Relaxed point defects in KSiGe2P3 (Pmc21)

Each is one defect in a periodic cell, named by the atoms that it adds and removes. Nearby atoms may have rearranged, and its site needn't be the most stable one. Unless it was free, the lattice is the bulk crystal's, which may come from another functional.

One P vacancy (Ge16K8P23Si8, charge -3), loosely relaxed in r2SCAN:
55
Lattice="7.2292 9.2089 0 7.2292 -9.2089 0 7.2292 0 -10.5453" pbc="T T T"
Si 14.458 -1.387 -10.346
Si 18.08 -1.387 -10.346
K 12.63 -5.693 -9.392
K 16.273 -5.721 -9.358
K 12.682 3.518 -9.394
P 14.471 0.595 -9.265
P 18.062 0.595 -9.264
P 7.169 0.678 -9.303
P 10.905 0.681 -9.299
K 16.27 3.498 -9.251
P 10.811 -2.898 -9.041
P 14.493 6.314 -9.039
P 14.465 -3.021 -8.822
P 18.07 -3.021 -8.822
Ge 9.036 0.043 -7.978
Ge 5.434 0.032 -7.851
Ge 12.642 0.033 -7.849
Ge 16.266 -0.023 -7.843
Ge 9.039 -2.462 -7.514
Ge 12.565 -2.481 -7.445
Ge 12.738 6.727 -7.443
Ge 16.267 -2.493 -7.321
P 12.625 -7.332 -6.361
P 9.039 1.86 -6.435
P 12.681 1.878 -6.36
P 16.268 1.753 -6.299
Si 7.234 1.493 -5.105
Si 10.843 1.494 -5.103
Si 10.849 -7.891 -4.972
Si 14.458 1.317 -4.972
K 9.046 -3.537 -4.163
K 12.59 -3.478 -4.148
P 3.694 -0.697 -4.132
P 14.384 -0.697 -4.13
P 7.293 -0.532 -4.109
P 10.788 -0.534 -4.112
K 12.731 5.733 -4.15
K 9.038 5.859 -4.028
P 7.214 3.083 -3.533
P 10.867 3.085 -3.533
P 7.324 -6.33 -3.359
P 10.754 -6.33 -3.359
Ge 5.428 -0.047 -2.748
Ge 12.649 -0.049 -2.748
Ge 9.042 0.085 -2.667
Ge 9.041 2.555 -2.068
Ge 5.447 2.38 -2.043
Ge 12.632 2.379 -2.043
Ge 9.041 8.484 -1.924
Ge 9.039 -7.163 -1.847
P 5.449 -1.751 -1.127
P 12.629 -1.754 -1.128
P 9.04 -1.721 -1.13
Si 3.51 -1.192 -0.02
Si 7.34 8.014 -0.022

One P vacancy (Ge16K8P23Si8, charge -2, atomic moments summing to 0.5 μB), loosely relaxed in r2SCAN:
55
Lattice="7.2292 9.2089 0 7.2292 -9.2089 0 7.2292 0 -10.5453" pbc="T T T"
Si 14.478 -1.405 -10.339
Si 18.058 -1.406 -10.337
K 12.62 -5.695 -9.38
K 12.688 3.514 -9.386
K 16.268 -5.707 -9.311
P 14.479 0.578 -9.266
P 18.056 0.578 -9.264
P 7.172 0.69 -9.322
P 10.902 0.689 -9.32
K 16.267 3.479 -9.257
P 10.803 -2.895 -9.096
P 14.507 6.315 -9.096
P 14.467 -3.035 -8.815
P 18.067 -3.037 -8.814
Ge 9.035 0.033 -7.998
Ge 5.439 0.003 -7.875
Ge 12.638 0.004 -7.877
Ge 16.267 -0.043 -7.835
Ge 9.041 -2.469 -7.56
Ge 12.543 -2.499 -7.478
Ge 12.764 6.709 -7.48
Ge 16.267 -2.508 -7.304
P 9.038 1.837 -6.444
P 12.599 -7.404 -6.339
P 16.267 1.735 -6.286
P 12.707 1.803 -6.34
Si 7.236 1.467 -5.105
Si 10.841 1.466 -5.106
Si 10.823 -7.904 -4.941
Si 14.483 1.304 -4.941
K 9.041 -3.532 -4.21
K 12.602 -3.478 -4.181
K 12.713 5.73 -4.185
P 7.288 -0.553 -4.115
P 10.793 -0.554 -4.115
P 3.625 -0.682 -3.976
P 14.456 -0.682 -3.974
K 9.045 5.819 -3.989
P 7.222 3.067 -3.544
P 10.859 3.067 -3.545
P 7.296 -6.292 -3.381
P 10.783 -6.292 -3.38
Ge 5.464 -0.031 -2.718
Ge 12.616 -0.031 -2.717
Ge 9.04 0.059 -2.665
Ge 9.041 2.533 -2.076
Ge 5.463 2.403 -2.04
Ge 12.617 2.404 -2.041
Ge 9.039 -6.957 -1.853
Ge 1.812 -0.442 -1.907
P 5.485 -1.762 -1.141
P 9.039 -1.75 -1.135
P 12.593 -1.762 -1.139
Si 3.569 -1.177 -0.064
Si 7.282 8.032 -0.065

One interstitial K atom (Ge16K9P24Si8, charge +1), relaxed in r2SCAN:
57
Lattice="7.2292 9.2089 0 7.2292 -9.2089 0 7.2292 0 -10.5453" pbc="T T T"
Si 14.456 -1.435 -10.358
Si 10.848 -1.438 -10.332
Si 18.066 -1.438 -10.332
Si 14.458 7.792 -10.334
K 12.586 -5.74 -9.558
K 16.337 -5.742 -9.558
K 12.674 3.469 -9.352
K 16.251 3.469 -9.355
P 7.228 0.59 -9.329
P 10.845 0.576 -9.336
P 14.457 0.575 -9.344
P 18.069 0.576 -9.336
P 10.835 -3.053 -8.797
P 18.077 -3.054 -8.799
P 14.458 -3.03 -8.809
P 14.461 6.158 -8.825
Ge 9.034 -0.052 -7.937
Ge 12.649 -0.001 -7.923
Ge 16.265 -0.004 -7.923
Ge 12.651 9.158 -7.936
Ge 9.02 -2.497 -7.34
Ge 12.615 -2.433 -7.342
Ge 16.298 -2.435 -7.341
Ge 12.665 6.711 -7.347
P 12.654 -7.482 -6.398
K 14.458 -4.891 -6.391
P 9.031 1.723 -6.394
P 12.652 1.8 -6.409
P 16.265 1.799 -6.41
Si 10.835 -7.788 -5.079
Si 10.852 1.419 -5.078
Si 14.459 1.419 -5.09
Si 7.226 1.344 -5.044
K 9.02 -3.477 -4.14
P 3.617 -0.574 -4.052
P 10.841 -0.575 -4.05
P 14.459 -0.583 -4.056
K 12.667 5.729 -4.143
P 7.227 -0.622 -4.007
K 12.555 -3.394 -3.855
K 9.143 5.816 -3.859
P 10.856 -6.16 -3.563
P 10.835 3.048 -3.563
P 14.459 3.054 -3.584
P 7.228 3 -3.514
Ge 9.036 -9.168 -2.643
Ge 5.411 0.019 -2.62
Ge 9.044 0.019 -2.621
Ge 12.652 0.04 -2.643
Ge 9.03 -6.701 -2.119
Ge 9.06 2.489 -2.053
Ge 12.659 2.507 -2.118
Ge 5.399 2.487 -2.05
P 5.413 -1.812 -1.128
P 9.041 -1.81 -1.126
P 12.651 -1.759 -1.108
P 9.035 7.449 -1.108

One interstitial Ge atom (Ge17K8P24Si8, charge +2), relaxed in r2SCAN:
57
Lattice="7.2292 9.2089 0 7.2292 -9.2089 0 7.2292 0 -10.5453" pbc="T T T"
Si 14.459 -1.336 -10.52
Si 10.865 -1.418 -10.286
Si 18.051 -1.418 -10.285
Si 14.457 7.809 -10.254
P 14.457 0.741 -9.576
K 12.627 3.623 -9.46
K 16.293 3.622 -9.464
K 12.659 -5.708 -9.379
K 16.262 -5.706 -9.38
P 10.797 0.654 -9.403
P 18.116 0.653 -9.401
P 7.229 0.634 -9.314
P 14.46 -2.946 -8.992
P 14.457 6.221 -8.694
P 10.893 -2.971 -8.62
P 18.025 -2.972 -8.62
Ge 16.226 0.25 -8.088
Ge 12.687 0.25 -8.089
Ge 12.645 -9.15 -7.904
Ge 9.04 0.058 -7.904
Ge 12.815 -2.119 -7.543
Ge 16.103 -2.12 -7.542
Ge 9.022 -2.357 -7.223
Ge 12.664 6.853 -7.22
P 12.647 -7.367 -6.371
P 9.04 1.84 -6.369
P 12.654 1.891 -6.419
P 16.265 1.891 -6.419
Ge 14.458 -2.656 -5.654
Si 10.829 -7.834 -5.097
Si 7.228 1.398 -5.054
Si 10.861 1.375 -5.097
Si 14.459 1.467 -5.118
P 3.587 -0.693 -4.166
P 10.873 -0.693 -4.166
P 14.458 -0.6 -4.155
K 9.013 -3.598 -4.132
P 7.23 -0.666 -4.126
K 12.678 5.613 -4.128
P 10.797 -6.311 -3.483
K 12.471 -3.741 -3.521
P 10.892 2.898 -3.482
P 14.459 2.954 -3.478
K 9.223 5.474 -3.527
P 7.231 2.926 -3.439
Ge 5.388 -0.096 -2.738
Ge 9.072 -0.098 -2.738
Ge 12.621 -0.118 -2.674
Ge 9.068 9.088 -2.674
Ge 9.019 -6.887 -2.023
Ge 5.392 2.302 -2.034
Ge 9.068 2.299 -2.034
Ge 12.671 2.324 -2.021
P 5.379 -1.851 -1.159
P 9.08 -1.853 -1.158
P 12.655 -1.846 -1.019
P 9.031 7.362 -1.018

One interstitial Ge atom (Ge17K8P24Si8, charge +4), relaxed in r2SCAN:
57
Lattice="7.2292 9.2089 0 7.2292 -9.2089 0 7.2292 0 -10.5453" pbc="T T T"
Si 10.847 -1.421 -10.303
Si 14.4 -1.146 -10.34
Si 18.13 -1.145 -10.34
Si 14.456 7.788 -10.304
K 12.717 -5.628 -9.46
K 12.584 3.581 -9.463
K 16.266 3.577 -9.44
P 7.234 0.609 -9.309
P 10.84 0.609 -9.308
P 14.419 0.797 -9.282
P 18.11 0.797 -9.281
P 14.595 -2.857 -8.916
P 17.934 -2.855 -8.917
P 10.847 -3.042 -8.782
P 14.456 6.168 -8.783
K 9.037 3.285 -8.741
Ge 12.647 -9.166 -7.894
Ge 9.037 -0.02 -7.897
Ge 12.656 0.044 -7.893
Ge 16.264 0.171 -7.906
Ge 12.677 -2.485 -7.382
Ge 12.622 6.722 -7.386
Ge 9.037 -2.445 -7.327
Ge 16.265 -2.283 -7.304
P 12.645 -7.37 -6.348
P 9.036 1.685 -6.264
P 12.657 1.84 -6.346
P 16.266 1.916 -6.3
Si 10.837 -7.78 -5.017
Si 7.187 1.358 -5.03
Si 10.885 1.359 -5.029
Si 14.466 1.429 -5.017
K 9.038 -3.596 -4.242
P 7.168 -0.714 -4.164
P 10.905 -0.714 -4.165
K 12.715 -3.566 -4.122
P 3.608 -0.627 -4.088
P 14.463 -0.628 -4.088
K 9.036 5.629 -4.123
K 12.587 5.643 -4.127
P 7.246 2.949 -3.463
P 10.827 2.949 -3.461
P 7.187 -6.168 -3.417
P 10.885 -6.17 -3.416
Ge 9.036 -0.075 -2.899
Ge 5.421 -0.105 -2.68
Ge 12.651 -0.105 -2.681
Ge 9.036 9.036 -2.658
Ge 9.035 -6.929 -2.197
Ge 5.467 2.307 -2.049
Ge 9.036 2.293 -2.028
Ge 12.607 2.307 -2.048
P 5.443 -1.815 -1.079
P 12.63 -1.813 -1.078
P 9.037 7.341 -1.066
P 9.036 -1.494 -1.032
Ge 9.036 -3.748 -0.176

One interstitial Ge atom (Ge17K8P24Si8, charge -2), loosely relaxed in r2SCAN:
57
Lattice="7.2292 9.2089 0 7.2292 -9.2089 0 7.2292 0 -10.5453" pbc="T T T"
Si 10.849 -1.398 -10.331
Si 14.485 -1.367 -10.344
Si 18.082 -1.429 -10.336
Si 14.47 7.772 -10.303
K 12.606 -5.681 -9.669
P 10.823 0.629 -9.364
P 14.503 0.658 -9.371
P 7.23 0.58 -9.314
P 18.09 0.582 -9.328
K 12.628 3.44 -9.316
K 16.279 3.464 -9.309
K 16.161 -5.752 -9.245
P 10.816 -3.07 -8.852
P 14.468 -3.055 -8.893
P 18.084 -3.056 -8.814
P 14.452 6.148 -8.773
Ge 12.67 -0.099 -7.936
Ge 5.429 -0.001 -7.893
Ge 9.064 0.009 -7.914
Ge 16.259 -0.003 -7.941
Ge 9.052 -2.466 -7.358
Ge 16.239 -2.486 -7.399
Ge 12.644 -2.794 -7.324
Ge 12.635 6.731 -7.325
Ge 13.545 -5.231 -6.627
P 9.092 1.821 -6.394
P 12.689 1.789 -6.421
P 16.283 1.8 -6.402
P 12.701 -7.378 -6.319
Si 10.902 1.389 -5.111
Si 14.48 1.441 -5.108
Si 10.835 -7.751 -5.047
Si 7.288 1.534 -5.042
K 8.984 5.677 -4.246
K 9.081 -3.442 -4.14
P 14.504 -0.559 -4.059
K 12.659 5.774 -4.055
P 3.625 -0.556 -4.026
P 10.884 -0.595 -4.041
P 7.286 -0.515 -4.037
K 12.675 -3.452 -3.946
P 7.277 -6.145 -3.58
P 10.859 3.022 -3.574
P 10.863 -6.141 -3.501
P 7.293 3.057 -3.407
Ge 1.817 0.04 -2.603
Ge 5.45 0.047 -2.64
Ge 9.102 0.023 -2.608
Ge 12.687 0.029 -2.647
Ge 12.686 2.503 -2.15
Ge 9.04 -6.69 -2.044
Ge 5.436 2.485 -2.012
Ge 9.142 2.46 -1.992
P 5.438 -1.751 -1.116
P 9.05 -1.813 -1.115
P 12.675 -1.764 -1.107
P 9.038 7.403 -1.111

One interstitial Ge atom (Ge17K8P24Si8, charge -4), loosely relaxed in r2SCAN:
57
Lattice="7.2292 9.2089 0 7.2292 -9.2089 0 7.2292 0 -10.5453" pbc="T T T"
Si 18.063 -1.468 -10.366
Si 14.465 -1.367 -10.381
Si 10.848 -1.455 -10.349
Si 14.47 7.725 -10.294
K 12.665 -5.851 -9.425
P 10.774 0.562 -9.368
P 14.48 0.636 -9.362
K 16.106 -5.858 -9.281
P 18.141 0.461 -9.268
K 12.614 3.368 -9.291
K 16.347 3.352 -9.295
P 7.143 0.422 -9.151
P 18.018 -3.204 -8.985
P 10.874 -3.145 -8.893
P 14.459 -3.082 -8.934
P 14.506 5.975 -8.935
Ge 9.051 -0.104 -7.878
Ge 12.635 -0.09 -7.905
Ge 16.258 -0.057 -7.948
Ge 12.557 9.018 -7.636
Ge 12.63 6.462 -7.538
Ge 9.057 -2.63 -7.443
Ge 16.267 -2.581 -7.449
Ge 12.718 -2.819 -7.302
P 12.77 -6.934 -6.362
Ge 13.977 -4.931 -6.408
P 9.107 1.803 -6.416
P 12.685 1.834 -6.406
P 16.305 1.765 -6.401
Si 10.925 -7.664 -5.097
Si 10.9 1.45 -5.098
Si 14.487 1.471 -5.108
Si 7.257 1.765 -5.073
K 9.05 -3.384 -4.16
K 8.97 5.768 -4.208
K 12.627 5.851 -4.203
P 3.619 -0.46 -4.06
P 7.235 -0.374 -4.124
P 10.886 -0.527 -4.037
P 14.493 -0.51 -4.035
K 12.619 -3.404 -3.935
P 7.261 -6.094 -3.589
P 10.815 -6.094 -3.472
P 10.843 3.076 -3.546
P 7.282 3.143 -3.292
Ge 5.437 0.079 -2.655
Ge 9.046 0.063 -2.653
Ge 1.832 0.072 -2.589
Ge 12.685 0.065 -2.611
Ge 12.686 2.565 -2.126
Ge 9.005 -6.652 -2.029
Ge 5.382 2.499 -1.974
Ge 9.132 2.47 -1.953
P 5.435 -1.752 -1.161
P 8.997 -1.784 -1.18
P 12.675 -1.764 -1.115
P 9.045 7.395 -1.126

One interstitial Ge atom (Ge17K8P24Si8, charge +1, atomic moments summing to 0.5 μB), loosely relaxed in r2SCAN:
57
Lattice="7.2292 9.2089 0 7.2292 -9.2089 0 7.2292 0 -10.5453" pbc="T T T"
Si 14.458 -1.389 -10.446
Si 10.851 -1.424 -10.318
Si 18.066 -1.425 -10.318
Si 14.458 7.815 -10.296
P 14.46 0.678 -9.504
K 12.661 -5.703 -9.358
K 16.256 -5.702 -9.356
P 10.808 0.63 -9.388
P 18.109 0.629 -9.389
K 12.645 3.549 -9.439
K 16.285 3.551 -9.437
P 7.229 0.622 -9.319
P 14.459 -2.97 -8.883
P 14.46 6.199 -8.77
P 10.839 -3.012 -8.739
P 18.08 -3.014 -8.739
Ge 12.677 0.146 -8.037
Ge 16.242 0.146 -8.036
Ge 12.646 -9.193 -7.917
Ge 9.04 0.014 -7.919
Ge 12.717 -2.232 -7.446
Ge 16.202 -2.232 -7.444
Ge 9.023 -2.425 -7.299
Ge 12.666 6.785 -7.302
P 12.648 -7.405 -6.382
P 9.04 1.801 -6.383
P 12.648 1.865 -6.429
P 16.268 1.865 -6.428
Ge 14.458 -2.478 -5.616
Si 10.828 -7.829 -5.096
Si 7.229 1.385 -5.064
Si 10.859 1.38 -5.096
Si 14.458 1.511 -5.107
K 9.044 -3.552 -4.166
K 12.654 5.656 -4.167
P 3.579 -0.661 -4.121
P 7.229 -0.66 -4.108
P 10.879 -0.66 -4.12
P 14.458 -0.507 -4.09
K 12.484 -3.706 -3.574
K 9.203 5.505 -3.575
P 10.818 -6.281 -3.501
P 7.229 2.932 -3.466
P 10.869 2.928 -3.502
P 14.46 3.032 -3.491
Ge 5.398 -0.078 -2.708
Ge 9.059 -0.08 -2.707
Ge 12.623 -0.034 -2.642
Ge 9.064 9.174 -2.642
Ge 9.03 -6.795 -2.027
Ge 5.403 2.335 -2.038
Ge 9.054 2.333 -2.039
Ge 12.658 2.414 -2.03
P 5.394 -1.851 -1.149
P 9.064 -1.853 -1.148
P 12.662 -1.797 -1.067
P 9.024 7.411 -1.067

One interstitial Ge atom (Ge17K8P24Si8, charge +3, atomic moments summing to 0.6 μB), loosely relaxed in r2SCAN:
57
Lattice="7.2292 9.2089 0 7.2292 -9.2089 0 7.2292 0 -10.5453" pbc="T T T"
Si 10.847 -1.443 -10.316
Si 14.392 -1.183 -10.343
Si 18.139 -1.182 -10.343
Si 14.455 7.768 -10.314
K 12.692 -5.684 -9.402
K 12.6 3.524 -9.41
K 16.272 3.533 -9.425
P 7.235 0.56 -9.293
P 10.834 0.558 -9.295
P 14.43 0.736 -9.263
P 18.098 0.737 -9.265
P 14.585 -2.913 -8.939
P 17.948 -2.913 -8.942
K 9.039 3.222 -8.853
P 10.843 -3.062 -8.792
P 14.46 6.144 -8.795
Ge 9.035 -0.087 -7.875
Ge 12.65 -0.02 -7.886
Ge 16.264 0.093 -7.887
Ge 12.647 9.19 -7.886
Ge 12.672 -2.552 -7.375
Ge 12.631 6.657 -7.379
Ge 9.035 -2.521 -7.302
Ge 16.268 -2.378 -7.324
P 12.642 -7.408 -6.373
P 12.66 1.8 -6.373
P 9.036 1.673 -6.305
P 16.264 1.878 -6.341
Si 10.834 -7.759 -5.03
Si 7.197 1.386 -5.045
Si 10.875 1.386 -5.046
Si 14.467 1.451 -5.027
K 9.04 -3.527 -4.175
K 12.725 -3.516 -4.102
P 7.163 -0.662 -4.128
P 10.909 -0.662 -4.129
P 3.611 -0.583 -4.059
P 14.46 -0.583 -4.056
K 9.038 5.675 -4.115
K 12.58 5.693 -4.106
P 10.899 -6.137 -3.461
P 7.243 2.982 -3.496
P 10.832 2.982 -3.495
P 14.405 3.072 -3.458
Ge 9.036 -0.009 -2.868
Ge 5.416 -0.011 -2.648
Ge 12.652 -0.01 -2.648
Ge 9.036 9.098 -2.631
Ge 9.038 -6.851 -2.208
Ge 5.472 2.421 -2.012
Ge 9.037 2.384 -2.037
Ge 12.603 2.422 -2.009
P 5.436 -1.79 -1.11
P 12.637 -1.788 -1.11
P 9.036 7.355 -1.085
P 9.036 -1.487 -1.035
Ge 9.035 -3.756 -0.238

One interstitial Ge atom (Ge17K8P24Si8, charge -1, atomic moments summing to 0.5 μB), loosely relaxed in r2SCAN:
57
Lattice="7.2292 9.2089 0 7.2292 -9.2089 0 7.2292 0 -10.5453" pbc="T T T"
Si 14.474 -1.383 -10.359
Si 10.848 -1.427 -10.336
Si 18.079 -1.429 -10.335
Si 14.471 7.771 -10.309
K 12.618 -5.703 -9.633
P 14.483 0.628 -9.353
K 12.621 3.455 -9.362
P 7.243 0.582 -9.323
P 10.841 0.591 -9.341
P 18.079 0.584 -9.33
K 16.263 3.461 -9.338
K 16.177 -5.751 -9.239
P 14.448 -3.046 -8.877
P 10.83 -3.069 -8.825
P 18.076 -3.052 -8.808
P 14.451 6.151 -8.777
Ge 5.433 0.003 -7.913
Ge 9.058 -0.019 -7.908
Ge 12.673 -0.031 -7.924
Ge 16.266 -0.017 -7.928
Ge 16.234 -2.493 -7.384
Ge 12.65 -2.577 -7.346
Ge 9.044 -2.487 -7.34
Ge 12.634 6.742 -7.328
Ge 13.582 -5.228 -6.568
P 9.097 1.794 -6.399
P 12.693 1.801 -6.407
P 16.278 1.794 -6.408
P 12.696 -7.401 -6.328
Si 10.9 1.39 -5.1
Si 14.487 1.436 -5.092
Si 10.829 -7.756 -5.049
Si 7.303 1.474 -5.046
K 9.012 5.717 -4.181
K 9.077 -3.455 -4.117
P 14.493 -0.566 -4.056
K 12.67 5.757 -4.078
K 12.654 -3.435 -3.954
P 3.626 -0.56 -4.035
P 10.884 -0.595 -4.046
P 7.277 -0.547 -4.034
P 7.278 -6.152 -3.563
P 10.866 3.026 -3.576
P 10.863 -6.143 -3.512
P 7.288 3.057 -3.473
Ge 1.817 0.035 -2.611
Ge 5.444 0.046 -2.643
Ge 9.1 0.03 -2.618
Ge 12.682 0.03 -2.639
Ge 12.684 2.502 -2.133
Ge 9.049 -6.7 -2.044
Ge 5.451 2.499 -2.047
Ge 9.126 2.474 -2.029
P 5.431 -1.767 -1.131
P 9.048 -1.8 -1.123
P 12.671 -1.772 -1.106
P 9.037 7.4 -1.117

One interstitial Si atom (Ge16K8P24Si9, charge +2), loosely relaxed in r2SCAN:
57
Lattice="7.2292 9.2089 0 7.2292 -9.2089 0 7.2292 0 -10.5453" pbc="T T T"
K 16.577 -4.871 -10.377
Si 14.454 7.61 -10.364
Si 10.84 -1.429 -10.309
Si 14.463 -1.388 -10.27
Si 18.097 -1.394 -10.29
Si 7.217 0.537 -9.45
P 10.856 0.679 -9.443
P 18.078 0.696 -9.396
K 16.283 3.609 -9.36
P 14.463 0.681 -9.346
K 12.65 3.563 -9.12
K 12.675 -5.49 -8.788
P 10.822 -2.931 -8.68
P 14.5 -2.934 -8.678
P 14.474 6.225 -8.64
P 10.915 6.315 -8.645
Ge 12.622 0.078 -7.982
Ge 16.297 0.093 -7.964
Ge 9.083 0.245 -7.957
Ge 12.607 -9.01 -7.905
Ge 12.655 -2.315 -7.268
Ge 16.304 -2.306 -7.251
Ge 9.051 -2.204 -7.266
Ge 12.691 6.966 -7.214
P 12.614 1.794 -6.345
P 16.284 1.827 -6.34
P 9.051 1.942 -6.258
P 12.605 -7.324 -6.194
Si 14.449 1.242 -5.172
Si 7.233 1.417 -4.955
Si 10.841 1.395 -4.952
Si 10.794 -7.812 -4.907
K 9.065 5.438 -4.272
K 12.579 -3.732 -4.189
K 8.984 -3.55 -4.199
P 14.446 -0.859 -4.246
P 3.665 -0.695 -4.077
P 10.771 -0.705 -4.121
P 7.213 -0.643 -4.035
K 12.634 5.667 -4.023
P 14.434 2.843 -3.611
P 7.211 2.956 -3.33
P 10.74 -6.298 -3.167
P 10.893 2.908 -3.224
Ge 12.653 -0.419 -2.772
Ge 8.998 8.755 -2.754
Ge 5.424 -0.101 -2.576
Ge 9.027 -0.107 -2.621
Ge 8.8 -7.315 -2.209
Ge 12.806 1.938 -2.215
Ge 8.998 2.281 -1.867
Ge 5.439 2.3 -1.824
P 12.606 -2.041 -1.094
P 9.067 7.135 -1.087
P 5.44 -1.88 -1.042
P 9.041 -1.839 -1.042
P 7.171 -6.963 -0.389

One interstitial Si atom (Ge16K8P24Si9, charge +4), relaxed in r2SCAN:
57
Lattice="7.2292 9.2089 0 7.2292 -9.2089 0 7.2292 0 -10.5453" pbc="T T T"
Si 18.118 -1.363 -10.515
Si 14.524 7.751 -10.403
Si 10.889 -1.431 -10.3
Si 14.554 -1.392 -10.265
K 16.368 3.66 -9.836
K 12.83 -5.465 -9.69
P 18.131 0.755 -9.644
P 7.351 0.655 -9.543
P 10.881 0.632 -9.405
P 14.482 0.703 -9.448
K 16.36 -5.691 -9.341
K 12.732 3.519 -9.327
P 18.101 -2.98 -8.953
P 14.622 6.156 -8.792
P 10.923 -3.005 -8.717
P 14.591 -2.917 -8.572
Si 19.93 0.226 -8.418
Ge 16.367 0.341 -8.1
Ge 9.074 0.048 -7.989
Ge 12.696 0.087 -7.976
Ge 12.738 7.07 -7.883
Ge 16.532 -2.019 -7.491
Ge 9.128 -2.359 -7.284
Ge 12.692 -2.306 -7.246
P 8.982 1.798 -6.421
P 12.64 1.848 -6.422
P 16.252 1.987 -6.412
P 5.25 0.94 -6.275
Ge 11.399 7.949 -5.961
Si 7.241 1.225 -5.095
Si 10.828 1.38 -5.132
Si 14.449 1.428 -5.125
Si 10.703 -7.605 -4.963
K 8.949 5.57 -4.356
K 9.019 -3.581 -4.185
P 10.843 -0.678 -4.185
P 14.508 -0.643 -4.194
K 12.618 -3.512 -4.098
P 7.197 -0.746 -4.051
K 5.457 -3.626 -3.767
P 3.619 -0.384 -3.821
P 7.129 2.939 -3.682
P 10.819 2.973 -3.581
P 14.457 2.969 -3.518
P 10.845 -6.117 -3.364
Ge 12.669 -0.1 -2.792
Ge 9.052 -0.149 -2.74
Ge 16.123 -0.07 -2.559
Ge 5.56 0.012 -2.49
Ge 8.952 2.31 -2.293
Ge 12.626 2.315 -2.133
Ge 8.97 -6.784 -1.992
Ge 5.5 2.5 -1.996
P 12.714 -1.852 -1.198
P 9.05 -1.867 -1.146
P 9.098 7.279 -1.128
P 5.502 -1.845 -1.016

One interstitial Si atom (Ge16K8P24Si9, charge -2), loosely relaxed in r2SCAN:
57
Lattice="7.2292 9.2089 0 7.2292 -9.2089 0 7.2292 0 -10.5453" pbc="T T T"
Si 14.458 7.48 -10.381
Si 10.837 -1.474 -10.333
Si 18.073 -1.476 -10.335
Si 14.455 -1.422 -10.333
K 12.599 3.387 -9.46
K 16.317 3.383 -9.452
Si 7.226 0.293 -9.357
P 10.835 0.521 -9.291
P 18.073 0.52 -9.294
P 14.454 0.575 -9.308
K 12.528 -5.701 -9.025
K 9.165 3.509 -9.005
P 10.85 -3.083 -8.798
P 18.061 -3.08 -8.795
P 14.456 -3.044 -8.808
P 14.46 5.935 -8.775
Ge 9.041 -0.137 -7.892
Ge 12.659 -0.029 -7.886
Ge 16.25 -0.029 -7.887
Ge 12.638 9.076 -7.895
Ge 9.052 -2.589 -7.316
Ge 12.657 -2.491 -7.341
Ge 16.251 -2.489 -7.338
Ge 12.636 6.623 -7.319
P 12.642 -7.544 -6.4
P 9.045 1.661 -6.397
P 12.661 1.794 -6.368
P 16.254 1.793 -6.368
Si 10.856 -7.762 -5.061
Si 7.229 1.388 -5.087
Si 10.833 1.45 -5.058
Si 14.458 1.489 -4.969
K 12.671 -3.426 -4.138
K 9.03 5.778 -4.133
K 9.04 -3.48 -4.026
P 3.609 -0.558 -4.03
P 7.231 -0.579 -4.01
P 10.853 -0.555 -4.026
P 14.457 -0.521 -3.96
K 12.657 5.728 -4.026
P 10.891 -6.091 -3.664
P 10.809 3.115 -3.655
P 7.232 3.053 -3.608
P 7.233 -6.156 -3.353
Ge 5.409 0.066 -2.631
Ge 9.051 0.064 -2.626
Ge 1.826 0.054 -2.548
Ge 12.634 0.052 -2.542
Ge 5.404 2.571 -2.156
Ge 9.061 2.569 -2.155
Ge 9.107 -6.72 -1.867
Ge 12.601 2.485 -1.853
P 12.6 -1.903 -1.168
P 9.087 7.311 -1.172
P 5.427 -1.764 -1.12
P 9.025 -1.768 -1.119
P 7.243 -7.269 -0.149

One interstitial Si atom (Ge16K8P24Si9, charge -4), loosely relaxed in r2SCAN:
57
Lattice="7.2292 9.2089 0 7.2292 -9.2089 0 7.2292 0 -10.5453" pbc="T T T"
Si 10.81 -1.493 -10.274
Si 14.491 7.714 -10.269
Si 14.465 -1.421 -10.208
Si 18.064 -1.418 -10.198
K 16.271 -5.877 -9.517
K 16.267 3.609 -9.535
K 12.669 -5.768 -9.334
P 14.363 0.647 -9.311
P 18.162 0.649 -9.295
K 12.638 3.445 -9.327
P 7.263 0.508 -9.239
P 10.809 0.508 -9.237
P 14.438 -3.123 -8.762
P 10.843 -3.082 -8.701
P 10.86 6.09 -8.749
P 14.456 6.128 -8.694
Ge 12.645 -0.027 -7.851
Ge 16.256 0.481 -7.932
Ge 9.034 -0.086 -7.822
Ge 5.429 -0.023 -7.844
Ge 12.68 -2.505 -7.258
Ge 16.258 -3.363 -7.211
Ge 9.038 -2.531 -7.232
Ge 12.618 6.71 -7.248
P 16.258 2.328 -6.47
P 12.77 -7.356 -6.433
P 12.541 1.843 -6.429
Si 16.237 -1.149 -6.268
P 9.036 1.721 -6.32
Si 10.83 -7.643 -5.278
Si 14.473 1.563 -5.256
Si 7.229 1.418 -5.023
Si 10.846 1.413 -5.026
P 10.705 8.571 -4.819
P 14.603 -0.627 -4.73
K 9.034 -3.434 -3.995
K 5.396 -3.325 -3.929
K 12.679 -3.327 -3.925
P 7.154 -0.509 -3.872
P 10.915 -0.513 -3.873
K 9.041 5.703 -3.866
P 10.885 -6.165 -3.592
P 14.418 3.045 -3.577
P 7.225 3.098 -3.528
P 10.854 3.093 -3.531
Ge 16.319 -0.177 -3.011
Ge 9.038 0.08 -2.558
Ge 5.22 0.076 -2.54
Ge 12.838 0.072 -2.533
Ge 9.043 -6.936 -2.261
Ge 9.04 2.556 -2.075
Ge 5.451 2.563 -2.032
Ge 12.62 2.563 -2.024
P 5.453 -1.734 -0.985
P 9.038 -1.735 -1.006
P 12.614 -1.738 -0.975
P 9.033 7.331 -1.049
